Relaxed structures from a DFT study of Ru vacancy in RuAl (Pm-3m)

They can include metastable forms and reference structures, such as a clean host or a free molecule. Learned potentials proposed many of the starting structures, and made any amorphous part.

A periodic cell (Al54Ru53), relaxed in r2SCAN:
107
Lattice="8.9491 8.9491 0 8.9491 0 8.9491 8.9491 -8.9491 0" pbc="T T T"
Ru 5.979 -5.978 0
Ru 8.95 -5.971 -0.001
Ru 2.972 -2.971 -0.001
Ru 5.971 -2.98 -0.001
Ru 8.95 -2.99 -0.001
Ru 11.93 -2.98 -0.001
Ru 2.98 -0.001 -0.001
Ru 5.961 -0.001 -0.001
Ru 8.95 -0.001 -0.001
Ru 11.94 -0.001 -0.001
Ru 14.92 -0.001 -0.001
Ru 2.972 2.97 -0.001
Ru 5.971 2.979 -0.001
Ru 8.95 2.988 -0.001
Ru 11.93 2.979 -0.001
Ru 5.979 5.977 -0.001
Ru 8.95 5.97 -0.001
Al 10.444 -7.456 1.493
Al 7.454 -4.478 1.495
Al 10.446 -4.478 1.496
Al 13.425 -4.475 1.479
Al 4.473 -1.497 1.496
Al 7.465 -1.486 1.485
Al 10.436 -1.486 1.485
Al 13.427 -1.497 1.496
Al 16.405 -1.494 1.493
Al 4.473 1.496 1.496
Al 7.464 1.485 1.485
Al 10.436 1.485 1.485
Al 13.427 1.496 1.496
Al 16.405 1.493 1.493
Al 7.454 4.477 1.495
Al 10.446 4.477 1.496
Al 13.424 4.474 1.479
Al 10.444 7.455 1.494
Ru 8.95 -5.979 2.971
Ru 11.938 -5.961 2.988
Ru 5.967 -2.984 2.983
Ru 8.95 -2.98 2.979
Ru 11.933 -2.984 2.983
Ru 14.911 -2.989 2.988
Ru 2.972 -0.001 2.971
Ru 5.971 -0.001 2.979
Ru 8.95 -0.001 2.989
Ru 11.93 -0.001 2.979
Ru 14.928 -0.001 2.971
Ru 17.899 0 2.979
Ru 5.967 2.983 2.982
Ru 8.95 2.979 2.979
Ru 11.933 2.982 2.982
Ru 14.911 2.988 2.988
Ru 8.95 5.977 2.971
Ru 11.938 5.96 2.988
Al 13.425 -7.47 4.474
Al 10.43 -4.475 4.474
Al 13.425 -4.475 4.474
Al 16.42 -4.475 4.474
Al 7.454 -1.497 4.477
Al 10.446 -1.497 4.477
Al 13.425 -1.481 4.474
Al 16.403 -1.497 4.471
Al 19.395 -1.497 4.471
Al 7.454 1.496 4.477
Al 10.446 1.495 4.477
Al 13.425 1.479 4.474
Al 16.403 1.496 4.471
Al 19.396 1.496 4.471
Al 10.43 4.474 4.474
Al 13.425 4.474 4.474
Al 16.42 4.474 4.474
Al 13.425 7.469 4.474
Ru 11.933 -5.967 5.965
Ru 14.911 -5.961 5.96
Ru 8.95 -2.972 5.978
Ru 11.938 -2.989 5.96
Ru 14.916 -2.984 5.965
Ru 17.899 -2.98 5.969
Ru 5.979 -0.001 5.977
Ru 8.95 0 5.97
Ru 11.921 -0.001 5.977
Ru 14.92 -0.001 5.969
Ru 17.899 -0.001 5.959
Ru 20.879 -0.001 5.969
Ru 8.95 2.97 5.978
Ru 11.939 2.988 5.96
Ru 14.916 2.983 5.965
Ru 17.899 2.979 5.969
Ru 11.933 5.965 5.965
Ru 14.911 5.96 5.96
Al 16.405 -7.456 7.455
Al 13.424 -4.475 7.469
Al 16.403 -4.478 7.453
Al 19.395 -4.478 7.452
Al 10.444 -1.494 7.454
Al 13.422 -1.497 7.452
Al 16.413 -1.486 7.463
Al 19.385 -1.486 7.463
Al 22.376 -1.497 7.452
Al 10.444 1.493 7.455
Al 13.422 1.496 7.452
Al 16.414 1.485 7.463
Al 19.385 1.485 7.463
Al 22.376 1.496 7.452
Al 13.425 4.474 7.469
Al 16.403 4.477 7.452
Al 19.395 4.477 7.452
Al 16.405 7.455 7.455
